Relaxed structures from a DFT study of Si2 adsorbed on Mo(110)

They can include metastable forms and reference structures, such as a clean host or a free molecule. Learned potentials proposed many of the starting structures, and made any amorphous part.

A slab (Mo64Si2), relaxed in rev-vdW-DF2 with the first 32 atoms held:
66
Lattice="10.9074 0 0 -3.6358 10.2836 0 0 0 22.5" pbc="T T F"
Mo 0 0 6
Mo 2.727 0 6
Mo 5.454 0 6
Mo 8.181 0 6
Mo -0.909 2.571 6
Mo 1.818 2.571 6
Mo 4.545 2.571 6
Mo 7.272 2.571 6
Mo -1.818 5.142 6
Mo 0.909 5.142 6
Mo 3.636 5.142 6
Mo 6.363 5.142 6
Mo -2.727 7.713 6
Mo 0 7.713 6
Mo 2.727 7.713 6
Mo 5.454 7.713 6
Mo 0.909 1.285 8.226
Mo 3.636 1.285 8.226
Mo 6.363 1.285 8.226
Mo 9.089 1.285 8.226
Mo 0 3.856 8.226
Mo 2.727 3.856 8.226
Mo 5.454 3.856 8.226
Mo 8.181 3.856 8.226
Mo -0.909 6.427 8.226
Mo 1.818 6.427 8.226
Mo 4.545 6.427 8.226
Mo 7.272 6.427 8.226
Mo -1.818 8.998 8.226
Mo 0.909 8.998 8.226
Mo 3.636 8.998 8.226
Mo 6.363 8.998 8.226
Mo 8.192 0.025 10.444
Mo 7.278 2.599 10.44
Mo 0.902 5.114 10.44
Mo -0.012 7.688 10.444
Mo 5.458 0.001 10.46
Mo -0.896 2.568 10.469
Mo 1.837 2.559 10.475
Mo 4.548 2.569 10.473
Mo 3.632 5.144 10.473
Mo 9.076 5.145 10.469
Mo 6.343 5.154 10.475
Mo 2.722 7.712 10.46
Mo 5.442 7.718 10.474
Mo 8.173 7.714 10.458
Mo -3.629 10.282 10.458
Mo -0.898 10.279 10.474
Mo 0.934 1.272 12.609
Mo 6.392 1.331 12.622
Mo 9.12 1.294 12.593
Mo 2.756 3.822 12.608
Mo 8.18 3.848 12.588
Mo 0 3.866 12.588
Mo 5.424 3.891 12.608
Mo -0.94 6.419 12.593
Mo 1.788 6.383 12.622
Mo 7.245 6.441 12.608
Mo 0.849 8.925 12.619
Mo -1.843 8.996 12.605
Mo 6.386 9.001 12.605
Mo 3.695 9.071 12.619
Mo 3.652 1.26 12.687
Mo 4.527 6.454 12.686
Si 2.559 7.816 14.488
Si 1.975 10.189 14.487

A slab (Mo64Si2), relaxed in rev-vdW-DF2 with the first 32 atoms held:
66
Lattice="10.9074 0 0 -3.6358 10.2836 0 0 0 22.5" pbc="T T F"
Mo 0 0 6
Mo 2.727 0 6
Mo 5.454 0 6
Mo 8.181 0 6
Mo -0.909 2.571 6
Mo 1.818 2.571 6
Mo 4.545 2.571 6
Mo 7.272 2.571 6
Mo -1.818 5.142 6
Mo 0.909 5.142 6
Mo 3.636 5.142 6
Mo 6.363 5.142 6
Mo -2.727 7.713 6
Mo 0 7.713 6
Mo 2.727 7.713 6
Mo 5.454 7.713 6
Mo 0.909 1.285 8.226
Mo 3.636 1.285 8.226
Mo 6.363 1.285 8.226
Mo 9.089 1.285 8.226
Mo 0 3.856 8.226
Mo 2.727 3.856 8.226
Mo 5.454 3.856 8.226
Mo 8.181 3.856 8.226
Mo -0.909 6.427 8.226
Mo 1.818 6.427 8.226
Mo 4.545 6.427 8.226
Mo 7.272 6.427 8.226
Mo -1.818 8.998 8.226
Mo 0.909 8.998 8.226
Mo 3.636 8.998 8.226
Mo 6.363 8.998 8.226
Mo -0.893 2.56 10.442
Mo 2.711 7.724 10.442
Mo 2.727 0 10.472
Mo 5.452 0.005 10.465
Mo 8.181 0 10.454
Mo 1.823 2.571 10.466
Mo 4.538 2.562 10.458
Mo 7.255 2.565 10.464
Mo 0.909 5.142 10.454
Mo 3.636 5.125 10.464
Mo 6.363 5.142 10.498
Mo -1.818 5.159 10.464
Mo -2.72 7.722 10.457
Mo -0.005 7.712 10.466
Mo 5.47 7.719 10.464
Mo -3.635 10.279 10.465
Mo 9.117 1.247 12.603
Mo 0.921 1.277 12.607
Mo 3.652 1.308 12.595
Mo 6.374 1.291 12.613
Mo 0.045 3.844 12.603
Mo 8.313 3.762 12.6
Mo 2.729 3.869 12.614
Mo -0.911 6.415 12.614
Mo 1.772 6.44 12.603
Mo 4.412 6.521 12.6
Mo -1.834 8.976 12.595
Mo 0.897 9.006 12.607
Mo 3.609 9.037 12.603
Mo 6.351 8.993 12.613
Mo 5.448 3.846 12.681
Mo 7.278 6.438 12.68
Si 7.284 4.505 14.637
Si 5.445 5.783 14.636
